Relaxed structures from a DFT study of Fe on Si's site at the Frank partial of interstitial type in Si (Fd-3m)

They can include metastable forms and reference structures, such as a clean host or a free molecule. Learned potentials proposed many of the starting structures, and made any amorphous part.

The defect in the dipole's cell (FeSi623, net moment 2 μB), relaxed in r2SCAN:
624
Lattice="20.0514 -20.3168 -0.0005 20.2121 20.3168 -0.0013 0 0 15.3992" pbc="T T T"
Si 25.357 -12.393 0.017
Si 18.649 -9.771 0.015
Si 14.124 -9.16 0.002
Si 20.899 -9.015 0.035
Si 14.139 -6.769 0.041
Si 32.25 -3.958 0.02
Si 25.582 6.777 0.027
Si 18.8 9.025 0.039
Si 21.05 9.771 0.017
Si 14.337 12.406 0.031
Si 25.375 -10.049 0.054
Si 27.659 -9.518 0.096
Si 27.655 -7.135 0.11
Si 20.929 -6.66 0.072
Si 29.914 -6.549 0.121
Si 23.211 -5.967 0.09
Si 16.373 -5.896 0.064
Si 23.261 -3.59 0.124
Si 16.386 -3.516 0.114
Si 25.555 -2.881 0.147
Si 11.799 -2.812 0.118
Si 18.665 -2.736 0.121
Si 21.051 2.751 0.116
Si 27.97 2.833 0.09
Si 23.335 3.526 0.099
Si 16.455 3.607 0.134
Si 23.343 5.908 0.056
Si 16.498 5.983 0.097
Si 9.777 6.563 0.128
Si 18.778 6.673 0.075
Si 12.042 7.147 0.115
Si 12.039 9.531 0.099
Si 14.324 10.061 0.061
Si 29.928 -4.147 0.159
Si 25.606 -0.464 0.228
Si 18.717 -0.364 0.183
Si 20.995 0.379 0.177
Si 14.167 2.897 0.163
Si 9.756 4.165 0.174
Si 14.172 0.475 0.275
Si 11.909 -0.294 0.426
Si 27.891 0.339 0.369
Si 8.291 -1.337 1.476
Si 31.445 1.379 1.5
Si 6.003 -1.138 1.603
Si 33.729 1.158 1.598
Si 19.673 -19.145 1.732
Si 5.934 1.124 1.657
Si 3.821 1.954 1.742
Si 37.718 1.974 1.699
Si 22.075 18.352 1.74
Si 17.553 -16.004 1.836
Si 13.104 -13.232 1.85
Si 6.385 -4.77 1.842
Si 8.502 -3.634 1.84
Si 35.855 -1.947 1.766
Si 33.754 -1.102 1.778
Si 31.213 3.664 1.84
Si 33.339 4.749 1.803
Si 22.126 16.009 1.84
Si 19.926 19.162 1.765
Si 24.114 -16.065 1.87
Si 19.75 -15.211 1.855
Si 26.44 -13.253 1.942
Si 19.752 -12.879 1.896
Si 15.273 -12.237 1.883
Si 21.987 -12.148 1.917
Si 15.28 -9.878 1.92
Si 10.814 -9.573 1.89
Si 17.507 -9.019 1.943
Si 10.858 -7.194 1.888
Si 33.345 -4.759 1.946
Si 35.632 -4.246 1.892
Si 6.359 4.737 1.898
Si 28.869 7.187 1.863
Si 22.201 9.03 1.943
Si 28.902 9.573 1.879
Si 24.431 9.883 1.92
Si 17.702 12.168 1.921
Si 24.434 12.242 1.887
Si 19.94 12.885 1.902
Si 26.617 13.22 1.865
Si 19.932 15.215 1.862
Si 28.74 -10.44 2.026
Si 22.012 -9.812 1.957
Si 24.287 -9.183 1.98
Si 30.999 -7.489 2.034
Si 24.311 -6.818 2.014
Si 17.525 -6.656 1.983
Si 26.591 -6.2 2.039
Si 12.98 -6.031 1.969
Si 19.788 -5.88 2
Si 12.968 -3.594 2.033
Si 19.824 -3.515 2.038
Si 15.229 -2.735 2.045
Si 24.502 2.751 2.025
Si 19.893 3.532 2.037
Si 26.769 3.609 2.003
Si 19.923 5.896 2.001
Si 26.74 6.043 1.957
Si 13.109 6.21 2.044
Si 22.189 6.667 1.978
Si 15.391 6.83 2.02
Si 8.693 7.497 2.038
Si 15.412 9.194 1.989
Si 17.685 9.829 1.96
Si 10.954 10.447 2.026
Si 13.257 13.24 1.969
Si 26.633 -3.792 2.07
Si 28.91 -3.146 2.123
Si 22.115 -2.784 2.051
Si 22.162 -0.406 2.094
Si 17.573 0.425 2.115
Si 24.445 0.353 2.127
Si 17.602 2.802 2.061
Si 10.791 3.158 2.134
Si 13.071 3.802 2.079
Si 15.305 -0.339 2.172
Si 28.845 -0.705 2.391
Si 10.866 0.719 2.427
Si 8.809 -0.064 3.34
Si 30.878 0.075 3.327
Si 5.023 -1.928 3.551
Si 7.125 1.595 3.584
Si 34.665 1.938 3.573
Si 20.705 -18.346 3.671
Si 32.535 -1.587 3.673
Si 2.866 -1.159 3.657
Si 36.845 -1.146 3.693
Si 2.801 1.155 3.659
Si 36.809 1.166 3.664
Si 34.518 4.228 3.748
Si 18.928 18.352 3.702
Si 20.824 -16.006 3.776
Si 23.042 -15.269 3.798
Si 16.47 -15.228 3.767
Si 23.075 -12.954 3.839
Si 16.435 -12.907 3.807
Si 18.647 -12.1 3.825
Si 11.966 -10.245 3.807
Si 14.122 -9.169 3.848
Si 9.709 -6.543 3.804
Si 5.18 -4.219 3.758
Si 9.725 -4.151 3.789
Si 32.25 -3.877 3.847
Si 7.44 3.878 3.82
Si 29.975 4.168 3.78
Si 29.999 6.554 3.796
Si 32.139 7.702 3.781
Si 25.588 9.176 3.848
Si 27.752 10.237 3.807
Si 21.052 12.111 3.831
Si 27.79 12.605 3.792
Si 23.266 12.917 3.809
Si 23.223 15.24 3.77
Si 16.647 15.272 3.818
Si 18.862 16.01 3.788
Si 25.355 -12.395 3.867
Si 25.372 -10.051 3.903
Si 18.653 -9.759 3.865
Si 27.657 -9.522 3.947
Si 20.901 -9.01 3.885
Si 14.138 -6.775 3.888
Si 20.926 -6.659 3.922
Si 23.205 -5.97 3.941
Si 16.373 -5.899 3.911
Si 23.334 3.529 3.946
Si 23.341 5.911 3.906
Si 16.499 5.986 3.949
Si 18.779 6.675 3.924
Si 25.578 6.784 3.88
Si 18.8 9.027 3.888
Si 12.038 9.525 3.949
Si 21.052 9.77 3.867
Si 14.324 10.051 3.918
Si 14.34 12.392 3.893
Si 16.617 12.959 3.853
Si 27.654 -7.14 3.961
Si 29.918 -6.558 3.974
Si 29.937 -4.161 4.015
Si 23.25 -3.593 3.977
Si 16.387 -3.518 3.961
Si 25.536 -2.884 4.001
Si 11.798 -2.813 3.969
Si 18.667 -2.737 3.967
Si 18.723 -0.364 4.024
Si 21.005 0.38 4.014
Si 21.051 2.753 3.963
Si 27.907 2.828 3.954
Si 14.167 2.897 4.013
Si 16.456 3.608 3.984
Si 9.754 4.162 4.024
Si 9.775 6.56 3.978
Si 12.04 7.143 3.965
Si 25.535 -0.461 4.099
Si 14.171 0.475 4.123
Si 27.794 0.309 4.237
Si 11.908 -0.294 4.274
Si 8.286 -1.338 5.326
Si 31.379 1.355 5.313
Si 5.997 -1.137 5.455
Si 5.911 1.124 5.511
Si 33.663 1.157 5.475
Si 19.729 -19.146 5.617
Si 35.836 -1.942 5.617
Si 33.73 -1.1 5.601
Si 3.791 1.951 5.599
Si 37.798 1.985 5.605
Si 22.078 18.349 5.596
Si 19.931 19.159 5.624
Si 24.11 -16.069 5.721
Si 17.561 -15.991 5.689
Si 19.756 -15.204 5.706
Si 13.087 -13.208 5.714
Si 19.756 -12.873 5.747
Si 15.269 -12.231 5.735
Si 10.82 -9.588 5.736
Si 10.861 -7.205 5.735
Si 6.384 -4.774 5.693
Si 35.624 -4.242 5.736
Si 8.499 -3.634 5.69
Si 31.194 3.651 5.683
Si 6.356 4.736 5.747
Si 33.311 4.785 5.68
Si 28.849 7.21 5.732
Si 28.894 9.586 5.737
Si 24.434 12.243 5.739
Si 26.62 13.213 5.718
Si 19.938 15.215 5.716
Si 22.131 16.007 5.692
Si 26.438 -13.255 5.792
Si 21.989 -12.146 5.768
Si 15.277 -9.874 5.773
Si 22.012 -9.811 5.807
Si 24.287 -9.184 5.83
Si 17.505 -9.019 5.793
Si 17.522 -6.657 5.833
Si 12.981 -6.036 5.817
Si 33.33 -4.728 5.776
Si 26.729 6.044 5.812
Si 22.19 6.667 5.831
Si 22.202 9.03 5.795
Si 15.411 9.196 5.847
Si 17.688 9.822 5.816
Si 24.432 9.884 5.774
Si 17.707 12.157 5.781
Si 19.942 12.884 5.755
Si 13.251 13.263 5.812
Si 28.739 -10.442 5.876
Si 31.001 -7.495 5.885
Si 24.308 -6.82 5.863
Si 26.588 -6.203 5.887
Si 19.784 -5.882 5.85
Si 26.625 -3.796 5.917
Si 12.969 -3.597 5.881
Si 19.816 -3.518 5.889
Si 22.103 -2.787 5.903
Si 15.23 -2.737 5.893
Si 24.477 2.749 5.884
Si 17.603 2.801 5.909
Si 19.894 3.533 5.887
Si 26.737 3.607 5.871
Si 13.072 3.802 5.929
Si 19.924 5.899 5.852
Si 13.11 6.21 5.894
Si 15.39 6.831 5.874
Si 8.691 7.494 5.888
Si 10.955 10.443 5.877
Si 28.902 -3.152 5.969
Si 22.127 -0.409 5.952
Si 15.306 -0.34 6.017
Si 17.575 0.423 5.958
Si 24.391 0.352 5.992
Si 10.792 3.157 5.984
Si 28.814 -0.713 6.239
Si 10.87 0.719 6.276
Si 8.813 -0.062 7.184
Si 30.847 0.088 7.177
Si 5.022 -1.928 7.404
Si 7.131 1.597 7.423
Si 34.623 1.953 7.434
Si 32.52 -1.562 7.522
Si 2.865 -1.158 7.514
Si 36.826 -1.134 7.541
Si 2.795 1.155 7.538
Si 36.774 1.178 7.516
Si 20.698 -18.346 7.571
Si 20.825 -16.005 7.629
Si 23.044 -15.268 7.648
Si 16.471 -15.222 7.619
Si 9.712 -6.546 7.65
Si 5.178 -4.218 7.61
Si 9.727 -4.153 7.635
Si 29.969 4.166 7.628
Si 34.515 4.244 7.6
Si 29.998 6.554 7.647
Si 32.135 7.708 7.65
Si 27.792 12.601 7.649
Si 23.222 15.241 7.625
Si 18.859 16.017 7.636
Si 18.912 18.36 7.555
Si 23.076 -12.953 7.691
Si 16.435 -12.902 7.657
Si 25.356 -12.395 7.718
Si 18.647 -12.099 7.676
Si 11.963 -10.241 7.668
Si 18.652 -9.758 7.716
Si 14.121 -9.168 7.702
Si 20.9 -9.011 7.735
Si 14.137 -6.775 7.74
Si 32.249 -3.856 7.697
Si 7.441 3.88 7.668
Si 25.58 6.78 7.742
Si 18.801 9.028 7.745
Si 25.59 9.173 7.702
Si 21.052 9.771 7.719
Si 27.755 10.233 7.673
Si 21.052 12.112 7.684
Si 14.333 12.422 7.744
Si 23.265 12.919 7.662
Si 16.615 12.967 7.703
Si 16.645 15.28 7.662
Si 25.373 -10.051 7.753
Si 27.658 -9.521 7.796
Si 27.654 -7.139 7.809
Si 20.924 -6.66 7.773
Si 29.919 -6.558 7.82
Si 23.202 -5.973 7.791
Si 16.371 -5.9 7.763
Si 23.243 -3.597 7.826
Si 16.384 -3.519 7.812
Si 25.528 -2.89 7.849
Si 11.8 -2.814 7.817
Si 18.662 -2.738 7.819
Si 21.044 2.752 7.818
Si 27.897 2.825 7.809
Si 23.327 3.529 7.808
Si 16.457 3.605 7.834
Si 23.341 5.91 7.762
Si 16.5 5.981 7.798
Si 9.777 6.563 7.829
Si 18.78 6.674 7.778
Si 12.042 7.146 7.816
Si 12.04 9.529 7.8
Si 14.321 10.072 7.769
Si 29.937 -4.164 7.858
Si 25.505 -0.468 7.943
Si 18.707 -0.365 7.877
Si 20.979 0.38 7.868
Si 14.169 2.896 7.862
Si 9.755 4.164 7.874
Si 14.176 0.474 7.972
Si 11.913 -0.295 8.123
Si 27.757 0.302 8.077
Si 8.294 -1.337 9.172
Si 31.361 1.37 9.152
Si 6.007 -1.137 9.302
Si 5.939 1.125 9.358
Si 33.645 1.201 9.367
Si 3.827 1.956 9.447
Si 22.065 18.355 9.448
Si 19.648 -19.141 9.497
Si 17.555 -15.997 9.54
Si 6.386 -4.77 9.542
Si 8.504 -3.635 9.537
Si 35.822 -1.923 9.472
Si 33.72 -1.06 9.458
Si 37.686 1.98 9.501
Si 31.197 3.661 9.528
Si 33.325 4.768 9.545
Si 22.122 16.012 9.544
Si 19.914 19.165 9.479
Si 24.116 -16.062 9.571
Si 19.752 -15.209 9.557
Si 13.096 -13.218 9.576
Si 26.444 -13.249 9.642
Si 19.751 -12.878 9.599
Si 15.271 -12.233 9.588
Si 21.986 -12.149 9.618
Si 15.278 -9.875 9.625
Si 10.816 -9.578 9.591
Si 17.505 -9.02 9.644
Si 10.859 -7.197 9.586
Si 33.333 -4.674 9.64
Si 35.629 -4.225 9.581
Si 6.361 4.741 9.598
Si 28.873 7.177 9.607
Si 22.201 9.029 9.646
Si 28.904 9.566 9.6
Si 24.431 9.884 9.624
Si 17.7 12.174 9.638
Si 24.435 12.242 9.589
Si 19.938 12.889 9.605
Si 26.618 13.219 9.567
Si 19.927 15.221 9.569
Si 28.745 -10.432 9.727
Si 22.01 -9.814 9.657
Si 24.285 -9.186 9.68
Si 31.007 -7.48 9.733
Si 24.305 -6.825 9.713
Si 17.521 -6.657 9.684
Si 26.585 -6.208 9.735
Si 12.981 -6.033 9.668
Si 19.783 -5.883 9.701
Si 12.968 -3.595 9.732
Si 19.814 -3.519 9.74
Si 15.229 -2.736 9.745
Si 24.486 2.745 9.738
Si 19.891 3.53 9.741
Si 26.759 3.594 9.747
Si 19.923 5.895 9.704
Si 26.741 6.032 9.67
Si 13.11 6.211 9.744
Si 22.188 6.667 9.684
Si 15.391 6.83 9.719
Si 8.696 7.503 9.738
Si 15.412 9.195 9.688
Si 17.684 9.833 9.669
Si 10.96 10.454 9.727
Si 13.25 13.301 9.671
Si 26.616 -3.808 9.765
Si 28.892 -3.166 9.805
Si 22.101 -2.789 9.755
Si 22.108 -0.411 9.799
Si 24.364 0.35 9.83
Si 17.573 0.423 9.816
Si 17.601 2.8 9.762
Si 10.792 3.157 9.833
Si 13.072 3.802 9.778
Si 15.305 -0.339 9.871
Si 28.769 -0.747 10.048
Si 10.873 0.719 10.125
Si 8.819 -0.067 11.036
Si 30.791 0.059 10.979
Si 5.029 -1.928 11.249
Si 7.142 1.597 11.277
Si 20.729 -18.343 11.391
Si 32.564 -1.41 11.443
Si 2.874 -1.158 11.355
Si 36.813 -1.112 11.395
Si 2.819 1.155 11.368
Si 36.601 1.191 11.419
Si 18.899 18.367 11.41
Si 20.83 -16.001 11.478
Si 16.46 -15.255 11.471
Si 23.048 -15.261 11.498
Si 16.423 -12.925 11.51
Si 23.082 -12.946 11.54
Si 18.636 -12.112 11.527
Si 11.968 -10.225 11.516
Si 9.711 -6.542 11.501
Si 5.181 -4.218 11.457
Si 9.727 -4.151 11.486
Si 34.358 1.849 11.511
Si 7.444 3.881 11.519
Si 30.051 4.121 11.53
Si 34.509 4.174 11.465
Si 30.046 6.527 11.526
Si 32.146 7.733 11.5
Si 27.751 10.24 11.516
Si 21.052 12.113 11.53
Si 27.79 12.607 11.495
Si 23.265 12.919 11.509
Si 23.224 15.241 11.47
Si 16.621 15.317 11.532
Si 18.846 16.024 11.491
Si 25.363 -12.385 11.568
Si 25.384 -10.038 11.603
Si 18.647 -9.768 11.566
Si 27.671 -9.501 11.648
Si 14.126 -9.159 11.553
Si 20.896 -9.018 11.585
Si 14.14 -6.769 11.59
Si 20.92 -6.667 11.623
Si 23.197 -5.981 11.641
Si 16.374 -5.896 11.614
Si 32.294 -3.757 11.583
Si 23.342 5.908 11.611
Si 16.499 5.983 11.647
Si 18.778 6.673 11.625
Si 25.58 6.778 11.587
Si 18.8 9.025 11.591
Si 25.59 9.172 11.551
Si 12.04 9.531 11.649
Si 21.051 9.771 11.568
Si 14.324 10.062 11.61
Si 14.337 12.407 11.579
Si 16.607 12.993 11.563
Si 27.676 -7.111 11.66
Si 29.947 -6.522 11.668
Si 29.978 -4.109 11.705
Si 23.238 -3.609 11.679
Si 16.386 -3.516 11.663
Si 25.52 -2.908 11.698
Si 11.8 -2.813 11.668
Si 18.665 -2.737 11.671
Si 18.715 -0.364 11.734
Si 20.993 0.379 11.73
Si 21.048 2.751 11.669
Si 27.959 2.778 11.679
Si 14.167 2.897 11.713
Si 23.33 3.526 11.656
Si 16.455 3.606 11.684
Si 9.757 4.166 11.723
Si 9.778 6.564 11.677
Si 12.043 7.147 11.665
Si 25.459 -0.501 11.769
Si 14.174 0.474 11.825
Si 27.686 0.282 11.879
Si 11.912 -0.294 11.974
Si 30.344 1.339 12.928
Si 8.293 -1.338 13.024
Si 6.005 -1.136 13.152
Si 5.937 1.125 13.207
Fe 32.729 1.286 13.171
Si 19.706 -19.148 13.305
Si 35.76 -1.829 13.32
Si 3.824 1.955 13.292
Si 37.761 1.963 13.286
Si 22.082 18.348 13.289
Si 19.938 19.161 13.315
Si 24.116 -16.063 13.42
Si 17.564 -16.012 13.388
Si 19.754 -15.207 13.406
Si 13.115 -13.149 13.426
Si 19.755 -12.876 13.446
Si 15.288 -12.206 13.439
Si 10.816 -9.575 13.44
Si 10.86 -7.196 13.437
Si 6.386 -4.771 13.391
Si 35.587 -4.157 13.446
Si 8.503 -3.635 13.389
Si 31.408 3.519 13.375
Si 6.361 4.74 13.447
Si 33.378 4.863 13.374
Si 28.866 7.2 13.432
Si 28.9 9.581 13.438
Si 24.434 12.243 13.437
Si 26.618 13.219 13.415
Si 19.931 15.219 13.412
Si 22.128 16.007 13.39
Si 26.443 -13.251 13.491
Si 21.99 -12.142 13.467
Si 15.292 -9.856 13.475
Si 22.018 -9.805 13.507
Si 24.296 -9.172 13.53
Si 17.514 -9.008 13.495
Si 17.528 -6.649 13.535
Si 12.981 -6.031 13.519
Si 33.326 -4.73 13.473
Si 33.693 -0.818 13.474
Si 26.747 6.029 13.507
Si 22.188 6.667 13.53
Si 22.201 9.03 13.494
Si 15.411 9.195 13.537
Si 17.685 9.827 13.512
Si 24.43 9.885 13.471
Si 17.703 12.164 13.476
Si 19.939 12.887 13.451
Si 13.254 13.26 13.501
Si 28.743 -10.435 13.575
Si 31.002 -7.481 13.583
Si 24.325 -6.804 13.561
Si 26.612 -6.174 13.586
Si 19.788 -5.878 13.552
Si 26.665 -3.756 13.614
Si 12.969 -3.594 13.583
Si 19.819 -3.515 13.592
Si 28.963 -3.085 13.646
Si 22.107 -2.787 13.606
Si 15.23 -2.735 13.595
Si 24.498 2.74 13.581
Si 17.601 2.801 13.611
Si 19.891 3.531 13.59
Si 26.768 3.586 13.569
Si 13.071 3.802 13.629
Si 19.923 5.896 13.552
Si 13.11 6.211 13.593
Si 15.39 6.831 13.569
Si 8.695 7.5 13.587
Si 10.957 10.453 13.576
Si 22.139 -0.41 13.663
Si 15.305 -0.339 13.722
Si 24.412 0.343 13.701
Si 17.573 0.424 13.667
Si 10.792 3.158 13.683
Si 28.945 -0.577 13.85
Si 10.871 0.719 13.975
Si 31.219 0.172 14.835
Si 8.817 -0.066 14.887
Si 34.413 1.758 14.88
Si 5.028 -1.928 15.099
Si 7.139 1.596 15.127
Si 20.727 -18.345 15.231
Si 2.872 -1.159 15.205
Si 36.848 -1.128 15.238
Si 2.818 1.154 15.216
Si 36.653 1.174 15.152
Si 18.926 18.355 15.241
Si 20.828 -16.004 15.326
Si 16.442 -15.281 15.313
Si 23.045 -15.265 15.347
Si 5.18 -4.218 15.307
Si 9.726 -4.15 15.337
Si 32.584 -1.7 15.272
Si 30.072 4.125 15.27
Si 34.503 4.094 15.252
Si 30.035 6.524 15.326
Si 32.137 7.732 15.346
Si 27.789 12.608 15.344
Si 23.224 15.241 15.32
Si 16.631 15.304 15.348
Si 18.855 16.015 15.333
Si 23.078 -12.951 15.389
Si 16.419 -12.943 15.354
Si 18.634 -12.119 15.374
Si 11.963 -10.225 15.368
Si 9.71 -6.541 15.352
Si 7.442 3.88 15.369
Si 25.59 9.172 15.396
Si 27.75 10.242 15.361
Si 21.052 12.112 15.379
Si 23.265 12.919 15.359
Si 16.61 12.983 15.391
